Crystal record: CsNaGe2H6 (Pm)

This crystal was modelled from KGeH3 (P21/m; itself a constructed crystal) by replacing 50% of the K by Na in an ordered pattern, then replacing K by Cs.

How was it computed?
The geometry is from r2SCAN (our DFT code, 500 eV cutoff) under symmetry constraints. Single-point runs followed with the hybrid HSE06 (our DFT code). Values from PBEsol (our DFT code) follow a separate relaxation.

Computing times, on virtual CPUs of a shared AMD EPYC server
Method | k-points | One run
r2SCAN (our DFT code) | 6×5×4 | 66 s on 1 CPU
PBEsol (our DFT code) | 6×5×4 | 44 s on 1 CPU
r2SCAN+D3(BJ) (our DFT code) | 6×5×4 | 47 s on 1 CPU
TASK (VASP) | 6×5×4 | not given
SCAN0 (VASP) | 4×3×3 | not given
HSE06 (our DFT code) | 4×3×3 | 56 s on 1 CPU
One run is the wall time to compute the 10-atom cell from scratch, at fixed geometry with those k-points, plus any analysis of its bands, orbitals and charges, which differs between methods.

What does the calculation predict?
Property | r2SCAN | HSE06 | PBEsol
Band gap (eV) | 2.68 | 3.08 | 2.30
Formation energy (eV/atom) | −0.122 | n/a | −0.096
Volume per atom (Å³) | 20.00 | n/a | 18.43
Mean static permittivity | n/a | n/a | 9.7

In r2SCAN the gap is direct; the valence edge is mainly Ge p and Ge s. TASK in the program VASP disagrees on the band gap, giving 4.23 eV. Local-orbital LDA in the program SIESTA disagrees on the volume per atom, giving 16.61 Å³.

What is known of its stability?
At 0 K, r2SCAN finds it unstable, with imaginary vibration at the zone centre (down to 73i cm⁻¹), though PBEsol finds no imaginary vibration at the zone centre.

Where are the atoms?
{"space_group": "Pm (No. 6)", "abc_angstrom": [5.443, 5.76, 6.572], "angles": [90, 103.87, 90], "sites": [["H", "1a", 0.6629, 0, 0.8113], ["H", "1b", 0.2691, 0.5, 0.2176], ["H", "2c", 0.307, 0.1996, 0.6363], ["H", "2c", 0.6448, 0.3008, 0.3309], ["Na", "1a", 0.3596, 0, 0.3091], ["Cs", "1b", 0.8937, 0.5, 0.7562], ["Ge", "1a", 0.3717, 0, 0.8107], ["Ge", "1b", 0.5396, 0.5, 0.1606]]}